Relaxed structures: F-43m NiMnSb(110) on Im-3m Fe(110)

1 cell of NiMnSb(110) on 4 of Fe(110), with [1-10] along [1-10]; the film is strained by −2.7% and −2.7% in the plane and +2.9% along its normal. The learned potential PET-MAD placed the film on the substrate, for up to three pairs of terminations. DFT then relaxed up to 6 Å on each side of the interface, with the rest of the substrate held and the rest of the film rigid, and the same atoms of each slab alone.

The interface (24 Fe, 6 Mn, 6 Ni and 6 Sb atoms), relaxed in r2SCAN+rVV10:
42
Lattice="-3.2966 2.3311 0 -3.2966 -4.6621 0 0 0 36" pbc="T T F"
Fe -2.473 -3.497 6.537
Fe -3.297 -1.166 6.537
Fe -0.824 -1.166 6.537
Fe -1.648 1.165 6.537
Fe -4.121 -2.331 8.556
Fe -1.648 -2.331 8.556
Fe -2.473 0 8.556
Fe 0 0 8.556
Fe -2.473 -3.497 10.574
Fe -3.297 -1.166 10.574
Fe -0.824 -1.166 10.574
Fe -1.648 1.166 10.574
Fe -4.122 -2.334 12.597
Fe -1.648 -2.331 12.602
Fe -2.473 -0.001 12.593
Fe 0 -0.001 12.602
Fe -5.773 -1.173 14.607
Fe -3.297 -1.167 14.616
Fe -4.119 1.167 14.62
Fe -1.655 1.155 14.63
Fe -6.58 -2.315 16.633
Fe -4.965 -0.03 16.562
Fe -4.104 -2.311 16.68
Fe -2.498 -0.04 16.708
Ni -1.654 1.15 18.678
Mn -5.762 -1.165 18.798
Sb -4.18 1.073 18.818
Sb -4.156 -2.39 20.878
Ni -4.956 -0.025 20.943
Mn -2.47 -0.006 20.907
Mn -5.774 -1.183 23.023
Sb -4.149 1.116 23.039
Ni -1.656 1.145 23.029
Sb -4.138 -2.366 25.147
Ni -4.963 -0.035 25.147
Mn -2.49 -0.035 25.147
Mn -5.787 -1.201 27.282
Sb -4.138 1.13 27.282
Ni -1.666 1.13 27.282
Sb -4.138 -2.366 29.417
Ni -4.963 -0.035 29.417
Mn -2.49 -0.035 29.417

The strained slab of F-43m NiMnSb(110) alone (6 Mn, 6 Ni and 6 Sb atoms), relaxed in r2SCAN+rVV10:
18
Lattice="-3.2966 2.3311 0 -3.2966 -4.6621 0 0 0 24" pbc="T T F"
Sb -4.181 1.056 6.589
Mn -5.795 -1.228 6.76
Ni -1.682 1.092 6.824
Sb -4.134 -2.373 8.835
Ni -4.943 -0.021 8.839
Mn -2.469 -0.018 8.806
Mn -5.766 -1.183 10.936
Sb -4.144 1.112 10.947
Ni -1.651 1.141 10.954
Sb -4.137 -2.372 13.067
Ni -4.961 -0.041 13.067
Mn -2.489 -0.041 13.067
Mn -5.785 -1.207 15.203
Sb -4.137 1.124 15.203
Ni -1.665 1.124 15.203
Sb -4.137 -2.372 17.338
Ni -4.961 -0.041 17.338
Mn -2.489 -0.041 17.338
